Relaxed crystal structures

Bi3AlO6 (Cmc21), relaxed in r2SCAN+rVV10:
{"group": "Cmc2_1", "cell": {"a": 9.156, "b": 11.434, "c": 5.549}, "sites": [["Bi", "4a", 0, 0.1054, 0], ["Bi", "8b", 0.1926, 0.3907, 0.0136], ["Al", "4a", 0, 0.3053, 0.5545], ["O", "4a", 0, 0.2801, 0.243], ["O", "4a", 0, 0.4484, 0.6724], ["O", "8b", 0.1563, 0.2416, 0.6961], ["O", "8b", 0.1566, 0.0178, 0.2536]]}

AlSb3O6 (Cmc21), relaxed in r2SCAN+rVV10:
{"group": "Cmc2_1", "cell": {"a": 9.401, "b": 13.238, "c": 4.863}, "sites": [["Sb", "4a", 0, 0.1128, 0], ["Sb", "8b", 0.1884, 0.3686, -0.0439], ["Al", "4a", 0, 0.2897, 0.5208], ["O", "4a", 0, 0.252, 0.1769], ["O", "4a", 0, 0.4078, 0.6962], ["O", "8b", 0.1642, 0.2533, 0.6768], ["O", "8b", 0.1534, 0.0707, 0.2496]]}

GaSb3O6 (Cmc21), relaxed in r2SCAN+rVV10:
{"group": "Cmc2_1", "cell": {"a": 9.452, "b": 13.149, "c": 4.942}, "sites": [["Sb", "4a", 0, 0.1104, 0], ["Sb", "8b", 0.1882, 0.369, -0.0453], ["Ga", "4a", 0, 0.2895, 0.5102], ["O", "4a", 0, 0.2548, 0.1542], ["O", "4a", 0, 0.411, 0.7038], ["O", "8b", 0.1698, 0.2532, 0.6774], ["O", "8b", 0.15, 0.0719, 0.2551]]}

Bi3InO6 (Cmc21), relaxed in r2SCAN+rVV10:
{"group": "Cmc2_1", "cell": {"a": 9.533, "b": 11.71, "c": 5.627}, "sites": [["Bi", "4a", 0, 0.0978, 0], ["Bi", "8b", 0.206, 0.3726, -0.0164], ["In", "4a", 0, 0.3647, 0.4949], ["O", "4a", 0, 0.2788, 0.1717], ["O", "4a", 0, 0.4718, 0.8146], ["O", "8b", 0.1707, 0.2795, 0.6542], ["O", "8b", 0.1448, 0.0273, 0.2562]]}

Bi3GaO6 (Cmc21), relaxed in r2SCAN+rVV10:
{"group": "Cmc2_1", "cell": {"a": 9.178, "b": 11.589, "c": 5.722}, "sites": [["Bi", "4a", 0, 0.0983, 0], ["Bi", "8b", 0.2005, 0.3796, -0.0239], ["Ga", "4a", 0, 0.3482, 0.4812], ["O", "4a", 0, 0.2782, 0.19], ["O", "4a", 0, 0.4949, 0.8954], ["O", "8b", 0.161, 0.2943, 0.6414], ["O", "8b", 0.1484, 0.016, 0.2478]]}

AlAs3O6 (Cmc21), relaxed in r2SCAN+rVV10:
{"group": "Cmc2_1", "cell": {"a": 8.709, "b": 12.914, "c": 5.108}, "sites": [["As", "4a", 0, 0.1246, 0], ["As", "8b", 0.1846, 0.3775, -0.1519], ["Al", "4a", 0, 0.2908, 0.4799], ["O", "4a", 0, 0.2448, 0.1649], ["O", "4a", 0, 0.4205, 0.627], ["O", "8b", 0.1688, 0.2629, 0.6575], ["O", "8b", 0.1553, 0.0651, 0.1907]]}

AlAs3O6 (Cc), relaxed in r2SCAN+rVV10:
{"group": "Cc", "cell": {"a": 9.179, "b": 12.394, "c": 5.155, "beta": 95.06}, "sites": [["As", "4a", 0, 0.1338, 0], ["As", "4a", 0.2729, 0.364, -0.0853], ["As", "4a", -0.1726, 0.3901, -0.2653], ["Al", "4a", 0.0372, 0.3184, 0.435], ["O", "4a", 0.0572, 0.2637, 0.1283], ["O", "4a", -0.0371, 0.4413, 0.547], ["O", "4a", 0.2044, 0.3023, 0.6223], ["O", "4a", -0.1272, 0.2573, 0.5473], ["O", "4a", 0.176, 0.0707, 0.0179], ["O", "4a", -0.0612, 0.0826, 0.3018]]}
